Relaxed structures: P21/m NbSe3(001) on Pm-3m ScF3(110)

2 cells of NbSe3(001) on 3 of ScF3(110), with [010] along [1-11]; the film is strained by −0.1% and −2.1% in the plane and +1.1% along its normal. The learned potential PET-MAD placed the film on the substrate, for up to three pairs of terminations. DFT then relaxed up to 6 Å on each side of the interface, with the rest of the substrate held and the rest of the film rigid, and the same atoms of each slab alone.

The interface (63 F, 12 Nb, 21 Sc and 36 Se atoms), relaxed in r2SCAN+rVV10:
132
Lattice="4.0316 5.7015 0 -8.0631 5.7015 0 0 0 50.4" pbc="T T F"
F 0 0.717 7.656
F -4.032 6.419 7.656
F 0 6.419 7.656
Sc 0.005 0.013 9.344
Sc -4.026 5.714 9.344
Sc 0.005 5.714 9.344
F -6.043 5.467 9.373
F -2.011 5.467 9.373
F 2.02 5.467 9.373
F -4.032 4.084 10.575
F -0.001 4.084 10.575
F -4.032 9.786 10.575
F 0.001 1.382 10.748
F -4.03 7.084 10.748
F 0.001 7.084 10.748
Sc -4.029 2.854 12.135
Sc 0.003 2.854 12.135
Sc -4.029 8.555 12.135
F -2.013 2.85 12.16
F -6.045 8.552 12.16
F -2.013 8.552 12.16
F 0 1.425 13.551
F -4.032 4.276 13.551
F 0 4.276 13.551
F -4.032 7.127 13.551
F 0 7.127 13.551
F -4.032 9.978 13.551
Sc 0 0 14.977
F -6.047 5.702 14.977
Sc -4.032 5.702 14.977
F -2.016 5.702 14.977
Sc 0 5.702 14.977
F 2.016 5.702 14.977
F 0 1.425 16.402
F -4.032 4.276 16.402
F 0 4.276 16.402
F -4.032 7.127 16.402
F 0 7.127 16.402
F -4.032 9.978 16.402
Sc -4.032 2.851 17.827
F -2.016 2.851 17.827
Sc 0 2.851 17.827
F 2.016 2.851 17.827
Sc -4.032 8.552 17.827
F -2.016 8.552 17.827
F 0 1.425 19.253
F -4.032 4.276 19.253
F 0 4.276 19.253
F -4.032 7.127 19.253
F 0 7.127 19.253
F -4.032 9.978 19.253
Sc 0 0 20.678
F -6.047 5.702 20.678
Sc -4.032 5.702 20.678
F -2.016 5.702 20.678
Sc 0 5.702 20.678
F 2.016 5.702 20.678
F 0 1.425 22.104
F -4.032 4.276 22.104
F 0 4.276 22.104
F -4.032 7.127 22.104
F 0 7.127 22.104
F -4.032 9.978 22.104
F -2.003 2.827 23.539
Sc 0.008 2.869 23.522
F 2.016 2.908 23.492
Sc -4.033 8.53 23.512
Sc 0.005 8.543 23.55
F -2.015 8.558 23.543
F 0.127 1.235 24.721
F -4.108 6.893 24.711
F 0.002 7.044 24.915
F -3.986 4.132 25.071
F -0.012 4.14 25.091
F -4.053 9.719 25.109
Sc -8.018 5.715 26.232
Sc -4.066 5.773 26.323
F -2.041 5.647 26.388
F 2.059 5.588 26.358
Sc 0.004 5.706 26.425
F -6.044 5.26 26.465
F -4.389 7.286 27.366
F 0.189 1.353 27.506
F 0.114 7.087 27.836
Se 0.229 4.358 28.781
Se -4.286 3.658 29.511
Se -2.425 6.451 29.514
Se -1.373 1.498 29.657
Se -5.762 6.793 29.829
Se -3.65 9.557 29.766
Nb 0.065 6.749 30.113
Nb -1.773 4.067 30.305
Nb -5.845 4.72 31.495
Nb -3.874 7.545 31.51
Se -2.086 1.931 31.844
Se 0.061 4.855 31.883
Se -4.426 10.109 31.902
Se -6.463 7.247 32.002
Se -1.39 7.93 32.231
Se -3.396 5.117 32.367
Se -6.037 4.818 34.254
Se -4.022 7.669 34.254
Se -3.129 2.774 34.705
Se -1.113 5.624 34.705
Se 0.19 2.595 34.878
Se 2.206 5.446 34.878
Nb -3.656 5.296 35.335
Nb -1.641 8.147 35.335
Nb -1.552 1.681 36.649
Nb 0.464 4.532 36.649
Se 1.051 1.992 37.093
Se -5.373 4.358 37.096
Se 3.066 4.842 37.093
Se -3.357 7.209 37.096
Se -2.038 4.146 37.412
Se -0.023 6.996 37.412
Se -1.515 1.646 39.374
Se 0.501 4.496 39.374
Se -6.178 7.087 39.586
Se -4.162 9.938 39.586
Se -4.587 3.819 39.787
Se -2.571 6.67 39.787
Nb -1.982 4.113 40.175
Nb 0.034 6.963 40.175
Nb 0.143 0.482 41.321
Nb 2.159 3.333 41.321
Se -3.714 3.199 41.948
Se -1.698 6.05 41.948
Se -0.376 2.982 42.094
Se 1.639 5.832 42.094
Se -5.901 6.893 42.733
Se -3.885 9.744 42.733

The strained slab of P21/m NbSe3(001) alone (12 Nb and 36 Se atoms), relaxed in r2SCAN+rVV10:
48
Lattice="4.0316 5.7015 0 -8.0631 5.7015 0 0 0 28" pbc="T T F"
Se -0.02 4.84 6.822
Se -1.459 1.581 7.761
Se -4.271 3.568 7.888
Se -2.445 6.554 7.872
Se -5.719 6.72 8.154
Se -3.697 9.582 8.154
Nb -1.746 4.152 8.559
Nb 0.053 6.697 8.558
Nb -5.851 4.683 9.845
Nb -3.884 7.569 9.877
Se -1.956 1.933 10.05
Se 0.064 4.78 10.223
Se -6.47 7.237 10.305
Se -4.434 10.118 10.305
Se -3.394 5.112 10.664
Se -1.405 7.926 10.664
Se -6.028 4.807 12.588
Se -4.012 7.657 12.588
Se -3.119 2.762 13.04
Se -1.104 5.613 13.04
Se 0.199 2.584 13.213
Se 2.215 5.434 13.213
Nb -3.647 5.285 13.669
Nb -1.631 8.136 13.669
Nb -1.543 1.67 14.984
Nb 0.473 4.52 14.984
Se 1.06 1.98 15.427
Se -5.364 4.347 15.431
Se 3.076 4.831 15.427
Se -3.348 7.198 15.431
Se -2.029 4.135 15.746
Se -0.013 6.985 15.746
Se -1.506 1.634 17.709
Se 0.51 4.485 17.709
Se -6.169 7.076 17.921
Se -4.153 9.927 17.921
Se -4.578 3.808 18.121
Se -2.562 6.659 18.121
Nb -1.972 4.101 18.51
Nb 0.044 6.952 18.51
Nb 0.152 0.471 19.655
Nb 2.168 3.322 19.655
Se -3.705 3.188 20.282
Se -1.689 6.039 20.282
Se -0.367 2.97 20.428
Se 1.649 5.821 20.428
Se -5.892 6.882 21.067
Se -3.876 9.733 21.067

The interface (63 F, 12 Nb, 21 Sc and 36 Se atoms), relaxed in r2SCAN+rVV10:
132
Lattice="4.0316 5.7015 0 -8.0631 5.7015 0 0 0 48" pbc="T T F"
F 0 0.717 6.744
F -4.032 6.419 6.744
F 0 6.419 6.744
Sc 0.005 0.013 8.432
Sc -4.026 5.714 8.432
Sc 0.005 5.714 8.432
F -6.043 5.467 8.461
F -2.011 5.467 8.461
F 2.02 5.467 8.461
F -4.032 4.084 9.663
F -0.001 4.084 9.663
F -4.032 9.786 9.663
F 0.001 1.382 9.837
F -4.03 7.084 9.837
F 0.001 7.084 9.837
Sc -4.029 2.854 11.223
F -2.013 2.85 11.248
Sc 0.003 2.854 11.223
F -6.045 8.552 11.248
Sc -4.029 8.555 11.223
F -2.013 8.552 11.248
F 0 1.425 12.639
F -4.032 4.276 12.639
F 0 4.276 12.639
F -4.032 7.127 12.639
F 0 7.127 12.639
F -4.032 9.978 12.639
Sc 0 0 14.065
F -6.047 5.702 14.065
Sc -4.032 5.702 14.065
F -2.016 5.702 14.065
Sc 0 5.702 14.065
F 2.016 5.702 14.065
F 0 1.425 15.49
F -4.032 4.276 15.49
F 0 4.276 15.49
F -4.032 7.127 15.49
F 0 7.127 15.49
F -4.032 9.978 15.49
Sc -4.032 2.851 16.916
F -2.016 2.851 16.916
Sc 0 2.851 16.916
F 2.016 2.851 16.916
Sc -4.032 8.552 16.916
F -2.016 8.552 16.916
F 0 1.425 18.341
F -4.032 4.276 18.341
F 0 4.276 18.341
F -4.032 7.127 18.341
F 0 7.127 18.341
F -4.032 9.978 18.341
Sc 0 0 19.766
F -6.047 5.702 19.766
Sc -4.032 5.702 19.766
F -2.016 5.702 19.766
Sc 0 5.702 19.766
F 2.016 5.702 19.766
F 0 1.425 21.192
F -4.032 4.276 21.192
F 0 4.276 21.192
F -4.032 7.127 21.192
F 0 7.127 21.192
F -4.032 9.978 21.192
F -2.011 2.867 22.628
Sc 0 2.86 22.616
F 2.009 2.867 22.619
Sc -4.034 8.534 22.609
Sc 0 8.541 22.631
F -2.016 8.555 22.632
F -0.007 1.167 23.733
F -4.044 6.841 23.736
F 0.015 7.007 23.982
F -4.017 4.108 24.164
F 0.011 4.133 24.203
F -4.065 9.768 24.175
Sc 0.04 0.058 25.335
Sc -4.078 5.77 25.381
F -6.05 5.26 25.543
F -2.052 5.529 25.507
Sc -0.015 5.714 25.507
F 2.048 5.639 25.556
F 0.42 1.582 26.324
F -4.383 7.386 26.269
F -0.195 7.208 26.804
Se -1.714 2.012 28.118
Se 0.288 4.641 28.076
Se -4.497 3.94 28.428
Se -2.524 6.68 28.479
Se -5.856 6.989 28.637
Se -3.792 9.781 28.589
Nb -0.012 7.086 29.11
Nb -1.99 4.204 29.289
Nb -6.117 5.03 30.372
Nb -4.109 7.846 30.379
Se -6.707 7.558 30.814
Se -4.684 10.405 30.788
Se -2.335 2.247 30.976
Se -0.253 5.185 30.974
Se -3.634 5.381 31.218
Se -1.61 8.238 31.158
Se -6.17 5.034 33.152
Se -4.154 7.885 33.152
Se 0.572 2.388 33.472
Se -3.084 2.867 33.457
Se 2.588 5.239 33.472
Se -1.069 5.718 33.457
Nb -3.668 5.411 33.912
Nb -1.653 8.262 33.912
Nb 0.264 0.472 35.233
Nb 2.28 3.323 35.233
Se -3.953 3.478 35.683
Se -1.937 6.329 35.683
Se -5.25 6.51 35.86
Se -3.234 9.361 35.86
Se -0.111 2.853 36.306
Se 1.905 5.704 36.306
Se -7.628 6.034 38.112
Se -5.612 8.885 38.112
Se -4.206 5.76 38.37
Se -2.19 8.61 38.37
Se -2.557 2.45 38.609
Se -0.541 5.301 38.609
Nb 0.044 2.749 39.028
Nb 2.059 5.599 39.028
Nb -6.14 4.984 39.998
Nb -4.124 7.835 39.998
Se -1.801 1.916 40.748
Se 0.214 4.767 40.748
Se -3.683 5.386 40.801
Se -1.667 8.237 40.801
Se -6.481 7.368 41.043
Se -4.465 10.218 41.043

The strained slab of P21/m NbSe3(001) alone (12 Nb and 36 Se atoms), relaxed in r2SCAN+rVV10:
48
Lattice="4.0316 5.7015 0 -8.0631 5.7015 0 0 0 26.88" pbc="T T F"
Se -1.798 1.787 6.853
Se 0.218 4.638 6.853
Se -4.375 3.608 7.45
Se -2.359 6.459 7.45
Se -5.681 6.671 7.605
Se -3.665 9.522 7.605
Nb -1.85 3.962 8.222
Nb 0.166 6.812 8.222
Nb -5.978 4.743 9.37
Nb -3.962 7.593 9.37
Se -6.556 7.287 9.803
Se -4.54 10.137 9.803
Se -2.118 2.013 9.968
Se -0.102 4.864 9.968
Se -3.484 5.118 10.191
Se -1.468 7.968 10.191
Se -6.013 4.764 12.149
Se -3.997 7.615 12.149
Se 0.729 2.118 12.469
Se -2.927 2.598 12.455
Se 2.745 4.969 12.469
Se -0.912 5.448 12.455
Nb -3.512 5.141 12.91
Nb -1.496 7.992 12.91
Nb -7.642 5.904 14.231
Nb -5.626 8.755 14.231
Se -3.796 3.209 14.681
Se -1.78 6.059 14.681
Se -5.093 6.241 14.858
Se -3.077 9.091 14.858
Se 0.046 2.584 15.304
Se 2.062 5.434 15.304
Se -7.471 5.765 17.11
Se -5.455 8.615 17.11
Se -4.049 5.49 17.368
Se -2.034 8.341 17.368
Se -2.4 2.18 17.607
Se -0.384 5.031 17.607
Nb 0.2 2.479 18.025
Nb 2.216 5.33 18.025
Nb -5.983 4.715 18.996
Nb -3.967 7.566 18.996
Se -1.644 1.646 19.746
Se 0.371 4.497 19.746
Se -3.526 5.117 19.799
Se -1.51 7.967 19.799
Se -6.324 7.098 20.041
Se -4.308 9.949 20.041
